Relaxed structures from a DFT study of the asymmetric 48.2° grain boundary (5 -7 1)/(-1 -1 1) (Σ15) in bcc Mo

They can include metastable forms and reference structures, such as a clean host or a free molecule. Learned potentials proposed many of the starting structures, and made any amorphous part.

A form of the boundary (Mo165), relaxed in r2SCAN:
165
Lattice="7.7178 0 0.0062 3.8589 11.1397 0.0114 1.6278 -2.4523 30.4774" pbc="T T T"
Mo 4.493 4.693 0.172
Mo 7.078 3.81 0.306
Mo 1.919 2.922 0.492
Mo 4.495 2.018 0.668
Mo 7.069 1.118 0.875
Mo 1.921 0.218 1.063
Mo 8.366 10.456 1.293
Mo 10.936 9.56 1.496
Mo 5.79 8.668 1.685
Mo 8.357 7.784 1.873
Mo 3.229 6.888 2.119
Mo 5.761 6.024 2.217
Mo 8.373 5.152 2.334
Mo 5.792 3.342 2.603
Mo 3.185 4.275 2.559
Mo 8.348 2.465 2.816
Mo 3.21 1.568 2.976
Mo 5.809 0.66 3.242
Mo 0.645 -0.223 3.398
Mo 7.091 10.056 3.621
Mo 9.662 9.146 3.876
Mo 4.519 8.24 4.115
Mo 7.015 7.337 4.262
Mo 6.935 4.575 4.542
Mo 9.583 6.451 4.498
Mo 4.592 2.891 4.798
Mo 1.811 3.909 4.92
Mo 4.454 5.603 4.959
Mo 1.995 1.25 5.221
Mo 7.163 2.05 5.242
Mo 4.516 0.367 5.741
Mo 11.05 10.622 5.755
Mo 5.838 9.791 5.967
Mo 8.313 8.659 6.081
Mo 3.328 7.867 6.553
Mo 7.433 5.63 6.66
Mo 3.417 3.159 6.888
Mo 6.006 3.332 7.375
Mo 9.91 5.548 7.417
Mo 5.885 7.62 7.391
Mo 2.045 0.955 7.692
Mo 9.777 9.962 7.816
Mo 8.509 3.258 8.284
Mo 4.709 5.488 8.316
Mo 4.693 1.029 8.47
Mo 8.556 7.67 8.53
Mo 4.645 9.903 8.456
Mo 7.21 9.88 9.248
Mo 7.241 1.08 9.285
Mo 7.269 5.457 9.308
Mo 11.129 7.679 9.346
Mo 3.397 3.265 9.403
Mo 5.988 3.261 10.206
Mo 9.849 5.453 10.217
Mo 5.965 7.685 10.214
Mo 2.101 1.005 10.253
Mo 9.825 9.926 10.344
Mo 4.676 1.008 11.149
Mo 8.539 3.245 11.126
Mo 4.698 5.477 11.139
Mo 8.537 7.69 11.163
Mo 4.678 9.922 11.158
Mo 7.257 1.031 12.044
Mo 7.261 5.467 12.044
Mo 7.244 9.914 12.046
Mo 3.399 3.243 12.056
Mo 11.124 7.68 12.061
Mo 2.108 1.018 12.961
Mo 5.972 3.244 12.95
Mo 9.831 5.464 12.956
Mo 5.967 7.693 12.963
Mo 9.825 9.926 12.974
Mo 4.688 1.012 13.875
Mo 8.543 3.24 13.87
Mo 4.688 5.465 13.873
Mo 8.544 7.695 13.883
Mo 4.683 9.927 13.878
Mo 7.257 1.017 14.786
Mo 3.4 3.244 14.785
Mo 7.257 5.466 14.783
Mo 11.116 7.692 14.788
Mo 7.255 9.925 14.782
Mo 5.974 -1.215 15.695
Mo 2.114 1.018 15.69
Mo 5.972 3.245 15.695
Mo 9.829 5.466 15.693
Mo 5.973 7.693 15.692
Mo 8.546 -1.217 16.6
Mo 4.685 1.015 16.595
Mo 8.541 3.246 16.605
Mo 4.686 5.47 16.608
Mo 8.541 7.698 16.603
Mo 3.404 -1.215 17.504
Mo 7.262 1.017 17.515
Mo 3.399 3.246 17.522
Mo 7.257 5.466 17.528
Mo 11.121 7.692 17.517
Mo 5.985 -1.204 18.432
Mo 2.105 1.031 18.417
Mo 5.968 3.243 18.434
Mo 9.83 5.468 18.422
Mo 5.972 7.679 18.434
Mo 8.551 -1.212 19.32
Mo 4.692 1.02 19.315
Mo 8.531 3.233 19.338
Mo 8.553 7.702 19.329
Mo 4.69 5.466 19.352
Mo 3.404 -1.216 20.134
Mo 11.128 7.705 20.225
Mo 7.264 1.025 20.264
Mo 3.38 3.257 20.261
Mo 7.241 5.449 20.272
Mo 2.1 1.031 21.132
Mo 9.832 5.445 21.075
Mo 6.019 -1.17 21.23
Mo 5.96 3.253 21.17
Mo 5.988 7.63 21.193
Mo 4.673 1.04 21.948
Mo 8.584 -1.193 22.022
Mo 8.536 7.681 22.008
Mo 8.52 3.222 22.162
Mo 4.72 5.452 22.194
Mo 3.452 -1.252 22.662
Mo 11.184 7.755 22.786
Mo 7.345 1.09 23.087
Mo 3.319 3.162 23.06
Mo 7.223 5.378 23.103
Mo 9.812 5.551 23.59
Mo 5.796 3.08 23.818
Mo 9.901 0.843 23.925
Mo 4.916 0.051 24.397
Mo 7.391 -1.081 24.511
Mo 2.179 -1.912 24.723
Mo 8.713 8.343 24.737
Mo 6.066 6.66 25.236
Mo 11.234 7.46 25.257
Mo 8.775 3.107 25.519
Mo 11.418 4.801 25.558
Mo 8.637 5.819 25.68
Mo 6.294 4.135 25.936
Mo 3.646 2.259 25.98
Mo 6.214 1.373 26.216
Mo 8.711 0.47 26.363
Mo 3.567 -0.436 26.602
Mo 6.138 -1.345 26.857
Mo 12.584 8.933 27.079
Mo 7.42 8.05 27.236
Mo 10.019 7.142 27.502
Mo 4.881 6.245 27.662
Mo 10.045 4.435 27.919
Mo 7.437 5.368 27.875
Mo 4.856 3.558 28.144
Mo 7.468 2.686 28.26
Mo 10.001 1.822 28.359
Mo 4.872 0.927 28.605
Mo 7.439 0.042 28.793
Mo 2.293 -0.85 28.982
Mo 4.863 -1.746 29.185
Mo 11.308 8.492 29.414
Mo 6.16 7.592 29.603
Mo 8.734 6.692 29.81
Mo 11.31 5.788 29.986
Mo 6.151 4.9 30.172
Mo 8.737 4.017 30.306
Mo 3.557 3.118 30.477
